Relaxed structures: P-62m Pd2Si(11-21) on P63/mmc Ru(0001)

1 cell of Pd2Si(11-21) on 8 of Ru(0001), with [2-1-1-3] along [5-4-10]; the film is strained by −1.8% and −3.6% in the plane and +3.5% along its normal. The learned potential PET-MAD placed the film on the substrate, for up to three pairs of terminations. DFT then relaxed up to 6 Å on each side of the interface, with the rest of the substrate held and the rest of the film rigid, and the same atoms of each slab alone.

The interface (30 Pd, 48 Ru and 15 Si atoms), relaxed in r2SCAN+rVV10:
93
Lattice="-1.3496 7.0126 0 -6.7479 -2.3375 0 0 0 38.4" pbc="T T F"
Ru -6.747 -0.78 7.56
Ru -4.048 -0.78 7.56
Ru -5.397 1.557 7.56
Ru -2.698 1.557 7.56
Ru -6.747 3.895 7.56
Ru -4.048 3.895 7.56
Ru -1.349 3.895 7.56
Ru -2.698 6.232 7.56
Ru -5.398 -1.558 9.612
Ru -6.748 0.779 9.612
Ru -4.049 0.779 9.612
Ru -1.349 0.779 9.612
Ru -5.398 3.117 9.612
Ru -2.699 3.117 9.612
Ru -4.049 5.455 9.612
Ru -1.349 5.455 9.612
Ru -6.749 -0.78 11.764
Ru -4.049 -0.78 11.764
Ru -5.399 1.557 11.764
Ru -2.7 1.557 11.764
Ru -6.749 3.895 11.764
Ru -4.049 3.895 11.764
Ru -1.35 3.895 11.764
Ru -2.7 6.232 11.764
Ru -5.392 -1.552 13.896
Ru -6.743 0.787 13.897
Ru -4.051 0.779 13.901
Ru -1.365 0.78 13.894
Ru -5.403 3.107 13.897
Ru -2.702 3.106 13.897
Ru -4.058 5.465 13.894
Ru -1.359 5.458 13.887
Ru -6.744 -0.773 15.991
Ru -6.762 3.888 15.995
Ru -4.053 3.888 15.991
Ru -1.351 3.91 15.996
Ru -2.693 6.229 16.006
Ru -4.03 -0.776 16.056
Ru -5.38 1.547 16.069
Ru -2.693 1.539 16.057
Ru -5.416 -1.584 18.052
Ru -1.266 0.742 18.093
Ru -6.782 0.797 18.054
Ru -5.432 3.137 18.054
Ru -2.686 3.144 18.052
Ru -3.975 5.399 18.093
Ru -1.358 5.459 18.112
Ru -4.047 0.778 18.216
Si -3.989 -1.274 20.014
Si -2.239 1.755 20.014
Si -5.869 1.83 20.083
Pd -6.528 -0.568 20.397
Pd -4.122 3.601 20.396
Pd -1.458 3.948 20.529
Pd -6.847 3.965 20.53
Pd -2.951 6.379 20.621
Pd -4.055 0.785 21.133
Si -6.704 -1.901 22.402
Si -3.056 4.422 22.4
Pd -2.092 2.145 22.635
Pd -5.599 5.418 22.632
Pd -6.191 0.389 22.992
Pd -4.782 2.832 22.992
Pd -7.548 2.799 23.091
Pd -1.828 -0.501 23.518
Si -3.915 0.704 23.601
Si -0.972 3.185 24.757
Si -5.942 3.928 24.756
Pd -6.638 -1.477 25.054
Pd -3.389 4.152 25.055
Pd -3.975 -0.907 25.442
Pd -2.55 1.56 25.443
Pd -5.339 1.523 25.506
Pd -7.673 2.874 26.003
Si -3.023 6.422 26
Si -5.568 -0.407 27.175
Si -3.777 2.693 27.174
Pd -1.288 2.883 27.584
Pd -5.838 4.356 27.587
Pd -0.421 0.318 27.83
Pd -3.18 4.884 27.832
Pd -3.21 0.295 27.962
Pd -5.586 1.67 28.307
Si -7.626 2.85 28.551
Pd -5.602 -0.738 29.733
Pd -3.507 2.881 29.732
Si -1.404 1.336 29.798
Si -4.55 5.227 29.803
Pd -2.283 6.001 30.299
Pd -0.85 3.541 30.376
Pd -6.183 3.646 30.376
Si -5.275 1.489 30.757
Pd -3.271 0.331 30.852

The strained slab of P-62m Pd2Si(11-21) alone (30 Pd and 15 Si atoms), relaxed in r2SCAN+rVV10:
45
Lattice="-1.3496 7.0126 0 -6.7479 -2.3375 0 0 0 24" pbc="T T F"
Pd -6.241 -0.516 6.66
Si -1.879 1.668 6.651
Pd -4.021 3.319 6.655
Si -5.072 5.469 6.655
Pd -2.797 6.298 6.968
Pd -6.743 3.935 7.083
Pd -1.382 3.881 7.078
Si -5.824 1.804 7.243
Pd -3.793 0.632 7.563
Si -6.761 -1.848 8.664
Si -3.132 4.448 8.659
Pd -2.087 2.195 9.205
Pd -5.636 5.39 9.205
Pd -6.159 0.395 9.363
Pd -4.771 2.803 9.361
Pd -7.555 2.801 9.592
Pd -1.814 -0.508 9.901
Si -3.879 0.686 10.066
Si -0.898 3.151 11.228
Si -5.875 3.881 11.226
Pd -6.579 -1.521 11.423
Pd -3.321 4.124 11.425
Pd -3.922 -0.936 11.894
Pd -2.497 1.531 11.895
Pd -5.286 1.494 11.958
Pd -7.62 2.845 12.455
Si -2.97 6.393 12.452
Si -5.514 -0.436 13.627
Si -3.724 2.664 13.626
Pd -1.235 2.854 14.036
Pd -5.785 4.327 14.039
Pd -0.368 0.289 14.282
Pd -3.127 4.854 14.284
Pd -3.157 0.266 14.414
Pd -5.533 1.641 14.759
Si -7.573 2.821 15.003
Pd -5.549 -0.767 16.185
Si -1.351 1.307 16.25
Pd -3.454 2.852 16.184
Si -4.497 5.198 16.255
Pd -0.797 3.512 16.828
Pd -6.13 3.617 16.828
Pd -2.229 5.972 16.751
Si -5.222 1.459 17.209
Pd -3.218 0.301 17.304
